Relaxed structures: Pm-3m MgAu(100) on Fm-3m HfC(100)

1 cell of MgAu(100) on 1 of HfC(100), with [001] along [011]; the film is strained by +0.7% and +0.7% in the plane and −0.9% along its normal. The learned potential PET-MAD placed the film on the substrate, for up to three pairs of terminations. DFT then relaxed up to 6 Å on each side of the interface, with the rest of the substrate held and the rest of the film rigid, and the same atoms of each slab alone.

The interface (4 Au, 5 C, 5 Hf and 4 Mg atoms), relaxed in r2SCAN+rVV10:
18
Lattice="3.2753 0 0 0 3.2753 0 0 0 35.84" pbc="T T F"
C 1.636 1.635 6.685
Hf 3.275 0 6.766
Hf 1.638 1.639 9.024
C 3.273 3.273 8.969
Hf 0 0 11.301
C 1.638 1.638 11.301
Hf 1.638 1.638 13.59
C 0 0 13.65
Hf 0 0 15.851
C 1.637 1.638 15.952
Mg 1.637 1.637 18.142
Au 3.275 3.275 19.621
Mg 1.637 1.637 21.23
Au 3.274 3.274 22.794
Mg 1.637 1.637 24.392
Au 3.275 0 25.981
Mg 1.634 1.635 27.68
Au 3.272 3.272 29.121

The strained slab of Pm-3m MgAu(100) alone (4 Au and 4 Mg atoms), relaxed in r2SCAN+rVV10:
8
Lattice="3.2753 0 0 0 3.2753 0 0 0 25.6" pbc="T T F"
Mg 1.637 1.637 7.296
Au 3.275 3.275 8.734
Mg 1.637 1.637 10.398
Au 0 3.274 11.992
Mg 1.638 1.636 13.607
Au 0 3.275 15.196
Mg 1.635 1.634 16.895
Au 3.273 3.271 18.336

The interface (4 Au, 5 C, 5 Hf and 4 Mg atoms), relaxed in r2SCAN+rVV10:
18
Lattice="3.2753 0 0 0 3.2753 0 0 0 35.84" pbc="T T F"
C 1.636 1.635 6.749
Hf 3.275 0 6.83
C 3.273 3.273 9.033
Hf 1.638 1.639 9.088
Hf 0 0 11.366
C 1.638 1.638 11.366
Hf 1.639 1.636 13.659
C 0.001 3.274 13.702
C 1.639 1.635 15.935
Hf 0.002 3.273 15.933
Au 1.641 1.632 18.108
Mg 0.004 3.269 19.584
Au 1.642 1.63 21.143
Mg 0.005 3.268 22.779
Au 1.643 1.63 24.389
Mg 0.005 3.269 25.973
Au 1.642 1.63 27.658
Mg 0.002 3.268 29.111

The strained slab of Pm-3m MgAu(100) alone (4 Au and 4 Mg atoms), relaxed in r2SCAN+rVV10:
8
Lattice="3.2753 0 0 0 3.2753 0 0 0 25.6" pbc="T T F"
Au 1.642 1.635 7.264
Mg 0.005 3.272 8.705
Au 1.639 1.634 10.405
Mg 0.003 3.269 11.99
Au 1.641 1.631 13.614
Mg 0.003 3.27 15.198
Au 1.641 1.631 16.883
Mg 0.001 3.269 18.336
